Relaxed structures from a DFT study of the aqueous cleavage of the Si-O bond of Si(OSi(OH)3)2F-OSi(OH)3 (a cluster model of SiO2) by H3PO4; 3 further explicit waters

They can include metastable forms and fragments. Learned potentials proposed many of the starting structures.

The reactants' complex (1 F, 18 H, 19 O, 1 P and 4 Si atoms, singlet), relaxed in B3LYP-D4 in a continuum of water:
43
pbc="F F F"
O 0.175 3.634 -2.78
Si 0.594 2.254 -2.02
O 1.975 1.685 -2.632
O -0.559 1.091 -2.171
O 0.741 2.659 -0.449
Si 0.259 2.75 1.082
F 0.487 4.256 1.573
O 1.134 1.794 2.028
Si 2.297 0.66 2.226
O 1.634 -0.828 2.095
O 3.514 0.876 1.174
O 2.811 0.903 3.753
O -1.313 2.452 1.231
Si -2.632 1.499 1.058
O -2.5 0.666 -0.348
O -3.95 2.435 0.888
O -2.792 0.519 2.34
O -0.234 -1.491 -2.31
P -0.009 -2.208 -0.939
O -1.234 -1.768 -0.049
O 1.306 -1.926 -0.291
O -0.133 -3.728 -1.253
O -2.343 -4.554 -2.297
O 3.173 -0.254 -1.254
O -0.954 -1.478 2.494
H 0.012 3.624 -3.735
H 2.437 0.932 -2.171
H -1.356 1.104 -1.582
H 1.548 -1.248 1.193
H 3.456 0.477 0.266
H 3.516 0.338 4.104
H -2.163 -0.259 -0.293
H -4.103 3.166 1.506
H -2.115 -0.185 2.499
H -0.311 -0.484 -2.281
H -1.107 -1.769 0.965
H -2.495 -4.154 -3.169
H -3.106 -4.279 -1.762
H -1.014 -4.039 -1.668
H 2.515 -0.955 -1.009
H 3.923 -0.712 -1.663
H 0.002 -1.225 2.555
H -1.086 -2.229 3.093

The products' complex (1 F, 18 H, 19 O, 1 P and 4 Si atoms, singlet), relaxed in B3LYP-D4 in a continuum of water:
43
pbc="F F F"
O -1.882 -1.23 2.757
Si -1.121 -0.057 1.911
O -1.082 1.316 2.773
O -1.838 0.197 0.461
O 0.379 -0.641 1.67
Si 1.651 -1.18 0.869
F 2.335 -2.336 1.725
O 2.744 -0.026 0.646
Si 3.41 1.173 -0.233
O 3.031 2.524 0.619
O 2.778 1.213 -1.738
O 5.001 0.943 -0.442
O 0.311 2.243 -1.599
Si -0.367 3.194 -0.449
O -1.966 2.906 -0.292
O 0.318 2.934 1.02
O -0.118 4.754 -0.849
O 1.227 -1.866 -0.542
P 0.472 -1.474 -1.907
O -0.405 -0.279 -1.62
O 1.648 -1.073 -2.891
O -0.197 -2.705 -2.425
O -2.103 -3.477 -0.857
O -3.756 -1.526 -0.616
O -1.123 -3.667 1.513
H -2.816 -1.138 3.001
H -0.606 2.052 2.32
H -1.318 -0.065 -0.365
H 3.42 3.374 0.358
H 1.932 1.729 -1.809
H 5.573 0.77 0.322
H -2.197 1.992 -0.021
H 1.295 2.816 1.042
H -0.341 5.054 -1.743
H -1.396 -4.473 1.978
H 0.005 1.291 -1.662
H 2.147 -0.269 -2.6
H -1.697 -3.579 0.08
H -1.36 -3.195 -1.501
H -4.503 -1.75 -0.039
H -3.242 -0.843 -0.131
H -1.457 -2.921 2.057
H -2.784 -2.709 -0.791

An intermediate (1 F, 18 H, 19 O, 1 P and 4 Si atoms, singlet), relaxed in B3LYP-D4 in a continuum of water:
43
pbc="F F F"
O -2.468 2.628 2.035
Si -1.969 1.098 1.796
O -2.981 0.543 0.635
O -2.067 0.174 3.167
O -0.428 0.937 1.381
Si 0.805 1.212 0.325
F 1.296 2.596 1.148
O 0.545 2.065 -1.071
Si 0.297 1.81 -2.65
O 0.261 3.241 -3.44
O -1.123 1.073 -2.988
O 1.521 0.846 -3.178
O 2.268 0.48 0.558
Si 3.135 -0.751 -0.059
O 2.501 -2.212 0.357
O 4.633 -0.736 0.603
O 3.254 -0.679 -1.678
O -1.239 -1.453 -2.313
P -0.587 -1.564 -0.885
O -1.671 -1.797 0.146
O 0.341 -2.835 -0.995
O 0.283 -0.346 -0.647
O 1.464 -2.306 2.87
O -1.127 -2.24 2.557
O -3.225 1.976 -1.727
H -2.008 3.186 2.68
H -2.73 -0.366 0.335
H -2.896 0.167 3.672
H 0.976 3.878 -3.292
H -1.96 1.44 -2.559
H 1.652 0.714 -4.129
H 2.188 -2.307 1.293
H 5.175 0.06 0.498
H 2.589 -0.176 -2.204
H -1.234 -0.51 -2.667
H -1.319 -2.134 1.531
H 1.21 -2.713 -0.503
H 1.75 -3.064 3.407
H 1.759 -1.52 3.362
H -0.121 -2.271 2.691
H -1.461 -1.388 2.965
H -4.076 1.772 -2.145
H -3.22 1.473 -0.88

A reactant or product on its own (1 F, 8 H, 12 O, 1 P and 3 Si atoms, singlet), relaxed in B3LYP-D4 in a continuum of water:
25
pbc="F F F"
O 1.495 0.288 2.108
P 0.429 -0.698 2.378
O 0.683 -2.146 1.852
O 0.191 -0.861 3.918
O -0.968 -0.249 1.781
Si -1.627 0.22 0.358
F -3.178 0.395 0.646
O -1.426 -0.934 -0.738
Si -0.403 -1.661 -1.79
O 0.23 -0.602 -2.831
O -1.166 -2.759 -2.706
O 0.71 -2.339 -0.777
O -1.019 1.622 -0.115
Si 0.298 2.542 -0.442
O 1.244 2.656 0.866
O 0.997 1.764 -1.708
O -0.132 4.024 -0.945
H 0.743 -2.259 0.853
H -0.48 -1.512 4.194
H 0.543 0.269 -2.487
H -1.503 -3.577 -2.309
H 1.497 -2.777 -1.14
H 1.394 1.825 1.388
H 1.849 2.072 -2.052
H -0.4 4.697 -0.301
